Relaxed structures from a DFT study of acetic acid adsorbed on bare Ni(111)

They can include metastable forms and reference structures, such as a clean host or a free molecule. Learned potentials proposed many of the starting structures, and made any amorphous part.

A slab (C2H4Ni64O2, net moment 50.1 μB), relaxed in r2SCAN+rVV10 with the first 32 atoms held:
72
Lattice="9.8011 0 0 -4.9006 8.488 0 0 0 27" pbc="T T F"
Ni 0 1.415 5
Ni 2.45 1.415 5
Ni 4.901 1.415 5
Ni 7.351 1.415 5
Ni -1.225 3.537 5
Ni 1.225 3.537 5
Ni 3.675 3.537 5
Ni 6.126 3.537 5
Ni -2.45 5.659 5
Ni 0 5.659 5
Ni 2.45 5.659 5
Ni 4.901 5.659 5
Ni -3.675 7.781 5
Ni -1.225 7.781 5
Ni 1.225 7.781 5
Ni 3.675 7.781 5
Ni 1.225 0.707 7.001
Ni 3.675 0.707 7.001
Ni 6.126 0.707 7.001
Ni 8.576 0.707 7.001
Ni 0 2.829 7.001
Ni 2.45 2.829 7.001
Ni 4.901 2.829 7.001
Ni 7.351 2.829 7.001
Ni -1.225 4.951 7.001
Ni 1.225 4.951 7.001
Ni 3.675 4.951 7.001
Ni 6.126 4.951 7.001
Ni -2.45 7.073 7.001
Ni 0 7.073 7.001
Ni 2.45 7.073 7.001
Ni 4.901 7.073 7.001
Ni -1.212 2.114 8.993
Ni 1.237 2.113 8.989
Ni 3.69 2.115 8.99
Ni 6.136 2.115 8.989
Ni -2.44 4.237 8.984
Ni 0.012 4.236 8.99
Ni 2.465 4.237 8.989
Ni 4.915 4.249 9.015
Ni -1.215 6.36 8.982
Ni 1.24 6.358 8.991
Ni 3.7 6.353 9.015
Ni 6.128 6.351 9.018
Ni -4.888 8.477 8.985
Ni -2.438 8.477 8.982
Ni 0.011 8.479 8.99
Ni 2.464 8.478 8.989
Ni 0.021 1.405 10.976
Ni 2.469 1.399 10.976
Ni 4.92 1.399 10.975
Ni 7.371 1.402 10.978
Ni -1.201 3.523 10.976
Ni 1.241 3.522 10.976
Ni 3.684 3.504 10.963
Ni 6.161 3.507 10.964
Ni -2.409 5.644 10.955
Ni 0.018 5.646 10.976
Ni 2.447 5.645 10.965
Ni -3.647 7.786 10.956
Ni -1.206 7.768 10.974
Ni 1.243 7.769 10.975
Ni 3.689 7.789 10.966
Ni 4.928 5.651 11.126
H -3.079 6.668 12.952
O 4.689 5.493 13.1
O -3.286 6.523 13.923
C 5.388 5.861 14.046
H 3.994 5.204 15.508
C 5.018 5.561 15.458
H 5.692 4.79 15.835
H 5.156 6.447 16.076

A slab (C2H4Ni64O2, net moment 50.1 μB), relaxed in r2SCAN+rVV10 with the first 32 atoms held:
72
Lattice="9.8011 0 0 -4.9006 8.488 0 0 0 27" pbc="T T F"
Ni 0 1.415 5
Ni 2.45 1.415 5
Ni 4.901 1.415 5
Ni 7.351 1.415 5
Ni -1.225 3.537 5
Ni 1.225 3.537 5
Ni 3.675 3.537 5
Ni 6.126 3.537 5
Ni -2.45 5.659 5
Ni 0 5.659 5
Ni 2.45 5.659 5
Ni 4.901 5.659 5
Ni -3.675 7.781 5
Ni -1.225 7.781 5
Ni 1.225 7.781 5
Ni 3.675 7.781 5
Ni 1.225 0.707 7.001
Ni 3.675 0.707 7.001
Ni 6.126 0.707 7.001
Ni 8.576 0.707 7.001
Ni 0 2.829 7.001
Ni 2.45 2.829 7.001
Ni 4.901 2.829 7.001
Ni 7.351 2.829 7.001
Ni -1.225 4.951 7.001
Ni 1.225 4.951 7.001
Ni 3.675 4.951 7.001
Ni 6.126 4.951 7.001
Ni -2.45 7.073 7.001
Ni 0 7.073 7.001
Ni 2.45 7.073 7.001
Ni 4.901 7.073 7.001
Ni -1.212 2.114 8.989
Ni 1.24 2.115 8.985
Ni 3.686 2.115 8.988
Ni 6.138 2.114 8.99
Ni -2.437 4.237 8.99
Ni 0.015 4.236 8.987
Ni 2.463 4.249 9.017
Ni 4.911 4.237 8.989
Ni -3.665 6.36 8.987
Ni -1.211 6.359 8.986
Ni 1.249 6.352 9.016
Ni 3.679 6.353 9.012
Ni -4.888 8.478 8.988
Ni -2.437 8.481 8.988
Ni 0.013 8.479 8.987
Ni 2.464 8.479 8.988
Ni 0.021 1.405 10.978
Ni 2.47 1.401 10.975
Ni 4.921 1.402 10.977
Ni 7.37 1.407 10.977
Ni -1.209 3.522 10.972
Ni 1.235 3.507 10.961
Ni 3.705 3.507 10.966
Ni 6.15 3.522 10.977
Ni -2.429 5.647 10.976
Ni 0.001 5.645 10.961
Ni 4.946 5.645 10.961
Ni -3.653 7.77 10.974
Ni -1.206 7.771 10.973
Ni 1.236 7.788 10.963
Ni 3.704 7.792 10.962
Ni 2.465 5.646 11.115
O 2.752 5.723 13.114
H 0.106 6.181 13.579
H 0.397 4.458 13.682
C 2.068 5.657 14.129
C 0.609 5.411 14.177
H 0.231 5.409 15.196
H 3.589 5.969 15.161
O 2.644 5.813 15.321

A slab (C2H4Ni64O2, net moment 50.1 μB), relaxed in r2SCAN+rVV10 with the first 32 atoms held:
72
Lattice="9.8011 0 0 -4.9006 8.488 0 0 0 27" pbc="T T F"
Ni 0 1.415 5
Ni 2.45 1.415 5
Ni 4.901 1.415 5
Ni 7.351 1.415 5
Ni -1.225 3.537 5
Ni 1.225 3.537 5
Ni 3.675 3.537 5
Ni 6.126 3.537 5
Ni -2.45 5.659 5
Ni 0 5.659 5
Ni 2.45 5.659 5
Ni 4.901 5.659 5
Ni -3.675 7.781 5
Ni -1.225 7.781 5
Ni 1.225 7.781 5
Ni 3.675 7.781 5
Ni 1.225 0.707 7.001
Ni 3.675 0.707 7.001
Ni 6.126 0.707 7.001
Ni 8.576 0.707 7.001
Ni 0 2.829 7.001
Ni 2.45 2.829 7.001
Ni 4.901 2.829 7.001
Ni 7.351 2.829 7.001
Ni -1.225 4.951 7.001
Ni 1.225 4.951 7.001
Ni 3.675 4.951 7.001
Ni 6.126 4.951 7.001
Ni -2.45 7.073 7.001
Ni 0 7.073 7.001
Ni 2.45 7.073 7.001
Ni 4.901 7.073 7.001
Ni -1.212 2.114 8.993
Ni 1.237 2.113 8.99
Ni 3.69 2.115 8.99
Ni 6.136 2.115 8.989
Ni -2.44 4.237 8.984
Ni 0.012 4.236 8.99
Ni 2.466 4.237 8.989
Ni 4.915 4.249 9.015
Ni -1.215 6.36 8.982
Ni 1.24 6.358 8.991
Ni 3.7 6.353 9.015
Ni 6.128 6.351 9.018
Ni -4.888 8.478 8.985
Ni -2.438 8.477 8.982
Ni 0.011 8.479 8.99
Ni 2.464 8.478 8.989
Ni 0.021 1.405 10.976
Ni 2.469 1.399 10.977
Ni 4.921 1.399 10.975
Ni 7.371 1.401 10.978
Ni -1.201 3.523 10.976
Ni 1.241 3.522 10.976
Ni 3.683 3.504 10.964
Ni 6.161 3.506 10.963
Ni -2.409 5.644 10.954
Ni 0.018 5.646 10.976
Ni 2.448 5.645 10.965
Ni -3.647 7.786 10.957
Ni -1.206 7.768 10.974
Ni 1.243 7.769 10.975
Ni 3.689 7.788 10.967
Ni 4.928 5.65 11.126
H -3.087 6.678 12.951
O 4.709 5.459 13.099
O -3.275 6.505 13.921
C 5.417 5.814 14.044
C 5.079 5.454 15.449
H 4.053 5.103 15.506
H 5.752 4.654 15.768
H 5.243 6.304 16.109

A slab (Ni64, net moment 50.4 μB), relaxed in r2SCAN+rVV10 with the first 32 atoms held:
64
Lattice="9.8011 0 0 -4.9006 8.488 0 0 0 23" pbc="T T F"
Ni 0 1.415 5
Ni 2.45 1.415 5
Ni 4.901 1.415 5
Ni 7.351 1.415 5
Ni -1.225 3.537 5
Ni 1.225 3.537 5
Ni 3.675 3.537 5
Ni 6.126 3.537 5
Ni -2.45 5.659 5
Ni 0 5.659 5
Ni 2.45 5.659 5
Ni 4.901 5.659 5
Ni -3.675 7.781 5
Ni -1.225 7.781 5
Ni 1.225 7.781 5
Ni 3.675 7.781 5
Ni 1.225 0.707 7.001
Ni 3.675 0.707 7.001
Ni 6.126 0.707 7.001
Ni 8.576 0.707 7.001
Ni 0 2.829 7.001
Ni 2.45 2.829 7.001
Ni 4.901 2.829 7.001
Ni 7.351 2.829 7.001
Ni -1.225 4.951 7.001
Ni 1.225 4.951 7.001
Ni 3.675 4.951 7.001
Ni 6.126 4.951 7.001
Ni -2.45 7.073 7.001
Ni 0 7.073 7.001
Ni 2.45 7.073 7.001
Ni 4.901 7.073 7.001
Ni -1.212 2.114 8.993
Ni 1.238 2.114 8.993
Ni 3.688 2.114 8.992
Ni 6.138 2.114 8.992
Ni -2.438 4.236 8.992
Ni 0.013 4.236 8.993
Ni 2.463 4.237 8.992
Ni 4.913 4.236 8.993
Ni -3.663 6.358 8.994
Ni -1.212 6.358 8.992
Ni 1.238 6.358 8.993
Ni 3.688 6.358 8.993
Ni -4.888 8.48 8.992
Ni -2.438 8.48 8.992
Ni 0.013 8.48 8.993
Ni 2.463 8.48 8.992
Ni 0.02 1.402 10.978
Ni 2.47 1.403 10.978
Ni 4.92 1.403 10.978
Ni 7.371 1.403 10.979
Ni -1.206 3.525 10.978
Ni 1.245 3.525 10.978
Ni 3.695 3.525 10.978
Ni 6.145 3.525 10.978
Ni -2.431 5.647 10.978
Ni 0.02 5.646 10.978
Ni 2.47 5.647 10.978
Ni 4.92 5.647 10.978
Ni -3.656 7.769 10.978
Ni -1.206 7.769 10.978
Ni 1.245 7.769 10.978
Ni 3.695 7.769 10.978

A slab (C2H4Ni64O2, net moment 39.5 μB), relaxed in rev-vdW-DF2 with the first 32 atoms held:
72
Lattice="9.8913 0 0 -4.9457 8.5661 0 0 0 27.2484" pbc="T T F"
Ni 0 1.428 5.046
Ni 2.472 1.428 5.046
Ni 4.946 1.428 5.046
Ni 7.419 1.428 5.046
Ni -1.236 3.57 5.046
Ni 1.236 3.57 5.046
Ni 3.709 3.57 5.046
Ni 6.182 3.57 5.046
Ni -2.473 5.711 5.046
Ni 0 5.711 5.046
Ni 2.473 5.711 5.046
Ni 4.946 5.711 5.046
Ni -3.709 7.853 5.046
Ni -1.236 7.853 5.046
Ni 1.236 7.853 5.046
Ni 3.709 7.853 5.046
Ni 1.236 0.714 7.065
Ni 3.709 0.714 7.065
Ni 6.182 0.714 7.065
Ni 8.655 0.714 7.065
Ni 0 2.855 7.065
Ni 2.472 2.855 7.065
Ni 4.946 2.855 7.065
Ni 7.419 2.855 7.065
Ni -1.236 4.997 7.065
Ni 1.236 4.997 7.065
Ni 3.709 4.997 7.065
Ni 6.182 4.997 7.065
Ni -2.473 7.138 7.065
Ni 0 7.138 7.065
Ni 2.473 7.138 7.065
Ni 4.946 7.138 7.065
Ni -1.233 2.139 9.078
Ni 1.241 2.138 9.077
Ni 3.715 2.14 9.074
Ni 6.184 2.14 9.075
Ni -2.47 4.279 9.07
Ni 0.003 4.281 9.077
Ni 2.478 4.281 9.073
Ni 4.95 4.295 9.105
Ni -1.234 6.424 9.07
Ni 1.243 6.423 9.074
Ni 3.726 6.415 9.106
Ni 6.172 6.413 9.102
Ni -4.943 8.563 9.07
Ni -2.468 8.561 9.071
Ni 0.003 8.563 9.076
Ni 2.477 8.561 9.075
Ni 0.004 1.429 11.075
Ni 2.477 1.423 11.076
Ni 4.949 1.423 11.074
Ni 7.422 1.425 11.076
Ni 3.701 3.55 11.059
Ni -1.23 3.566 11.076
Ni 1.235 3.564 11.074
Ni 6.201 3.551 11.063
Ni -2.448 5.706 11.055
Ni 0.002 5.71 11.075
Ni 2.454 5.708 11.06
Ni -3.698 7.868 11.054
Ni -1.233 7.85 11.075
Ni 1.237 7.852 11.075
Ni 3.706 7.871 11.064
Ni 4.959 5.714 11.237
H -3.098 6.764 13.044
O 4.747 5.576 13.204
O -3.311 6.629 14.028
C 5.447 5.965 14.154
H 4.042 5.275 15.603
C 5.055 5.686 15.57
H 5.762 4.959 15.998
H 5.124 6.604 16.168

A slab (C2H4Ni64O2, net moment 39.6 μB), relaxed in vdW-DF2 with the first 32 atoms held:
72
Lattice="10.2343 0 0 -5.1172 8.8632 0 0 0 28.1934" pbc="T T F"
Ni 0 1.478 5.221
Ni 2.558 1.478 5.221
Ni 5.118 1.478 5.221
Ni 7.676 1.478 5.221
Ni -1.279 3.693 5.221
Ni 1.279 3.693 5.221
Ni 3.837 3.693 5.221
Ni 6.397 3.693 5.221
Ni -2.558 5.909 5.221
Ni 0 5.909 5.221
Ni 2.558 5.909 5.221
Ni 5.118 5.909 5.221
Ni -3.837 8.125 5.221
Ni -1.279 8.125 5.221
Ni 1.279 8.125 5.221
Ni 3.837 8.125 5.221
Ni 1.279 0.738 7.31
Ni 3.837 0.738 7.31
Ni 6.397 0.738 7.31
Ni 8.955 0.738 7.31
Ni 0 2.954 7.31
Ni 2.558 2.954 7.31
Ni 5.118 2.954 7.31
Ni 7.676 2.954 7.31
Ni -1.279 5.17 7.31
Ni 1.279 5.17 7.31
Ni 3.837 5.17 7.31
Ni 6.397 5.17 7.31
Ni -2.558 7.386 7.31
Ni 0 7.386 7.31
Ni 2.558 7.386 7.31
Ni 5.118 7.386 7.31
Ni 5.116 -0.001 9.389
Ni -1.28 2.216 9.392
Ni 1.28 2.215 9.391
Ni 3.84 2.216 9.386
Ni 6.394 2.217 9.388
Ni -0.001 4.432 9.391
Ni 2.56 4.432 9.386
Ni 5.118 4.448 9.425
Ni 7.674 4.431 9.383
Ni -1.281 6.649 9.383
Ni 1.281 6.649 9.387
Ni 3.852 6.639 9.426
Ni 6.38 6.638 9.425
Ni -2.558 8.86 9.383
Ni 2.558 8.86 9.387
Ni 5.115 8.862 9.383
Ni 3.82 3.673 11.441
Ni 6.411 3.676 11.446
Ni -2.537 5.909 11.439
Ni 2.527 5.909 11.442
Ni -3.83 8.148 11.438
Ni 3.826 8.151 11.445
Ni -0.002 1.483 11.46
Ni 2.556 1.476 11.46
Ni 5.114 1.476 11.458
Ni 7.672 1.479 11.46
Ni -1.279 3.694 11.46
Ni 1.271 3.691 11.458
Ni -0.006 5.912 11.459
Ni -1.282 8.127 11.459
Ni 1.273 8.128 11.458
Ni 5.123 5.915 11.643
H -3.25 6.964 13.638
O 4.902 5.8 13.724
O -3.494 6.838 14.596
C 5.57 6.187 14.693
H 4.201 5.403 16.133
C 5.129 5.967 16.118
H 4.987 6.933 16.607
H 5.906 5.432 16.666
